Relaxed structures from a DFT study of these cases:
- an O vacancy near the interface of amorphous Al2O3 on amorphous InGaZnO4
- an O vacancy with added 2 F near the interface of amorphous Al2O3 on amorphous InGaZnO4

They can include metastable forms and reference structures, such as a clean host or a free molecule. Learned potentials proposed many of the starting structures, and made any amorphous part.

A periodic cell (Al52F2Ga20In20O157Zn20), relaxed in HSE06:
271
Lattice="11 0 0 0 11 0 0 0 25.6374" pbc="T T T"
O 7.572 9.458 0.221
O 0.259 9.903 0.235
Ga 8.309 3.75 0.296
In 2.587 3.946 0.482
Zn 6.903 0.221 0.626
Zn 3.544 0.533 0.643
O 5.703 7.205 0.681
In 9.402 9.066 1.042
Ga 5.687 5.311 1.058
O 8.982 5.321 1.087
In 10.95 6.126 1.145
In 3.57 7.507 1.061
O 1.382 7.702 1.126
O 5.836 3.216 1.167
O 3.835 5.388 1.291
O 3.068 2.199 1.619
O 9.089 2.673 1.6
Zn 10.997 2.88 1.611
O 3.341 9.804 1.571
O 0.403 0.951 1.726
Zn 1.463 9.638 1.817
O 0.918 4.469 2.191
O 5.822 0.276 2.317
O 9.665 7.534 2.522
O 8.811 10.561 2.471
Ga 5.809 2.098 2.553
O 6.368 5.553 2.852
Zn 8.44 5.807 2.931
Ga 10.375 0.281 3.074
O 4.26 7.694 3.08
Ga 2.853 2.002 3.412
In 4.275 9.866 3.445
Zn 8.85 2.85 3.498
O 0.419 9.718 3.491
O 1.065 6.7 3.745
O 7.158 2.05 3.81
O 4.603 2.648 3.875
Zn 4.977 4.659 3.95
Ga 10.758 7.975 3.949
Ga 1.352 4.853 3.972
O 2.922 0.334 4.11
In 7.373 10.899 4.099
O 9.301 4.535 4.25
Zn 2.876 7.109 4.305
In 5.994 7.314 4.256
O 1.661 2.982 4.356
O 6.023 9.374 4.399
O 10.115 1.447 4.475
O 3.208 5.164 4.578
O 7.885 6.883 4.945
Zn 1.625 10.199 5.024
O 2.969 8.831 5.157
O 8.745 10.048 5.45
Ga 5.718 2.391 5.489
O 6.151 4.205 5.509
Zn 0.15 2.902 5.651
O 10.621 8.096 5.752
O 6.616 0.882 5.944
O 0.849 4.852 5.892
In 8.215 4.993 5.915
O 5.059 6.832 6.108
In 2.803 3.989 6.364
In 9.755 0.505 6.456
In 8.625 8.206 6.494
O 4.176 2.299 6.603
Zn 0.25 6.487 6.695
O 0.771 10.704 6.691
In 3.886 8.297 6.941
O 9.769 2.564 7.043
Zn 2.801 0.892 7.187
O 1.532 2.474 7.177
Zn 5.609 5.366 7.346
O 9.345 6.298 7.327
O 4.204 10.374 7.357
O 1.704 7.611 7.591
O 7.418 4.392 7.747
O 7.065 8.796 7.743
In 6.361 10.802 7.657
Ga 0.797 9.242 7.837
O 3.981 4.471 8.015
O 8.442 0.404 8.136
In 8.102 2.535 8.459
Ga 4.437 2.692 8.579
O 6.108 1.87 8.689
O 10.152 9.066 8.695
In 0.261 2.987 8.764
Zn 8.493 5.527 8.96
O 4.242 8.258 9.014
O 3.378 1.145 9.161
O 2.017 9.732 9.177
O 5.931 6.077 9.256
Ga 3.912 10.14 9.299
Zn 2.217 7.584 9.543
O 10.981 1.128 9.603
O 9.445 3.837 9.577
In 6.341 8.113 9.577
O 5.782 10.314 9.793
In 9.414 10.898 9.941
O 1.615 3.922 10.014
Zn 1.659 0.407 10.158
O 8.282 7.03 10.213
Ga 9.929 7.921 10.18
Ga 4.658 5.323 10.32
O 4.505 3.468 10.379
O 0.437 6.951 10.448
Zn 6.221 1.179 10.548
O 8.168 1.521 10.596
O 3.173 6.441 10.776
Ga 2.856 3.057 11.152
O 9.365 9.339 11.304
O 3.471 9.411 11.535
In 9.145 3.036 11.579
In 1.124 5.296 11.593
F 0.852 10.118 11.578
O 2.268 1.437 11.69
O 5.378 5.939 12.024
Zn 7.474 6.347 11.997
Ga 4.221 7.541 11.962
O 5.901 8.457 12.046
O 5.333 1.167 12.225
O 10.93 3.544 12.309
O 8.123 4.608 12.418
Zn 5.054 10.291 12.356
O 2.789 4.255 12.532
F 10.307 0.911 12.849
Ga 2.029 9.206 12.788
Ga 1.177 1.192 13.084
Ga 9.696 8.96 13.089
O 8.271 7.736 13.31
Zn 4.403 4.766 13.383
O 0.438 8.28 13.364
O 3.195 7.768 13.475
O 0.484 5.59 13.587
Ga 6.039 1.943 13.69
O 7.909 2.133 13.715
Ga 6.67 8.454 13.837
O 1.819 10.673 13.917
O 5.938 3.748 13.954
Al 0.064 3.947 14.095
Al 7.771 4.058 14.06
O 6.287 10.222 14.109
O 0.923 2.388 14.379
Al 0.604 6.982 14.575
O 9.54 10.004 14.601
In 9.315 1.11 14.924
O 9.43 3.778 14.868
O 7.449 5.571 15.046
O 4.13 5.718 15.193
Al 3.616 7.525 15.258
O 5.733 7.62 15.257
O 5.381 1.463 15.4
O 1.974 6.765 15.611
O 10.206 7.253 15.593
O 3.331 9.277 15.611
Al 1.99 10.404 15.656
Al 6.24 10.944 15.717
O 3.089 3.399 15.815
Al 5.805 5.762 15.831
O 0.693 4.253 15.985
Al 2.452 5.058 16.042
Al 8.63 6.517 16.042
Al 1.43 2.507 16.121
Al 9.865 8.987 16.057
O 7.862 0.349 16.282
O 2.25 0.964 16.346
Al 4.616 2.774 16.427
O 8.206 8.28 16.356
O 0.509 9.669 16.383
O 10.528 1.895 16.517
Al 9.806 3.598 16.694
O 5.723 4.16 16.759
O 5.638 9.765 16.848
Al 6.559 8.234 17.021
O 8.057 2.859 17.249
O 8.956 5.177 17.182
O 4.019 7.544 17.299
Al 4.018 9.296 17.302
O 6.706 6.398 17.369
Al 7.275 4.401 17.607
Al 7.885 1.213 17.832
O 2.494 5.238 17.812
O 4.289 1.966 17.944
O 2.736 10.207 17.926
O 1.544 2.602 18.061
Al 1.002 9.608 18.134
Al 2.644 1.061 18.203
Al 2.771 6.881 18.372
O 10.329 3.54 18.497
O 1.381 7.939 18.525
O 10.206 9.117 18.577
O 6.47 0.585 18.652
Al 10.878 1.815 18.675
Al 1.184 4.322 18.676
O 9.307 0.856 18.794
O 6.81 8.491 18.767
O 0.827 0.24 18.856
O 0.141 5.748 18.934
Al 9.471 5.064 19.23
Al 7.234 6.791 19.201
O 7.478 4.777 19.33
O 8.975 6.841 19.341
Al 10.719 7.449 19.28
Al 5.11 1.539 19.495
O 4.585 9.343 19.705
Al 9.459 10.319 19.664
Al 6.332 9.98 19.77
O 3.335 0.95 19.937
O 3.459 6.726 19.974
O 1.917 4.243 20.358
O 5.946 6.404 20.364
O 0.448 1.948 20.463
O 5.983 2.846 20.459
O 7.961 10.175 20.495
Al 0.947 0.218 20.736
Al 4.846 7.815 20.738
Al 6.145 4.651 20.808
O 5.594 0.398 20.894
O 2.036 9.771 20.854
Al 3.741 10.461 20.896
O 9.768 4.711 20.954
O 0.118 7.492 21.008
Al 2.955 5.493 21.103
O 10.41 10.403 21.101
Al 1.317 3.01 21.492
O 6.207 8.754 21.559
O 4.38 4.594 21.681
Al 6.6 1.685 21.808
Al 0.05 5.794 21.815
Al 1.666 8.181 21.786
O 3.583 8.212 22.025
Al 7.592 9.628 22.131
O 8.261 2.359 22.246
O 1.804 6.277 22.177
O 7.188 4.87 22.315
Al 8.87 4.203 22.401
O 0.983 0.482 22.541
O 2.693 2.456 22.523
O 0.439 3.983 22.638
O 3.863 10.919 22.73
Al 4.147 3.363 22.926
Al 10.596 10.242 22.878
O 7.016 0.123 23.022
O 9.058 9.08 22.991
O 5.615 2.402 23.129
O 9.778 5.946 23.087
Al 2.471 0.834 23.291
O 0.76 8.866 23.281
Al 4.145 7.924 23.641
Al 6.581 5.768 23.723
O 5.034 6.461 23.677
Al 5.353 10.831 23.697
Al 9.274 7.468 23.76
Al 8.675 1.701 23.855
O 9.981 0.527 24.185
O 9.311 3.539 24.202
O 7.587 7.162 24.21
Al 0.099 3.913 24.325
O 5.344 9.144 24.27
O 4.068 3.476 24.688
O 2.822 8.048 24.772
O 2.136 0.513 24.949
Al 5.715 2.639 25.018
Al 1.038 8.393 25.01
O 6.701 4.617 25.112
O 5.191 0.807 25.198
O 7.498 1.958 25.178
O 0.997 5.112 25.226
O 10.268 7.656 25.224
Al 6.541 8.215 25.19
O 0.577 2.555 25.331
Al 0.432 0.732 25.485
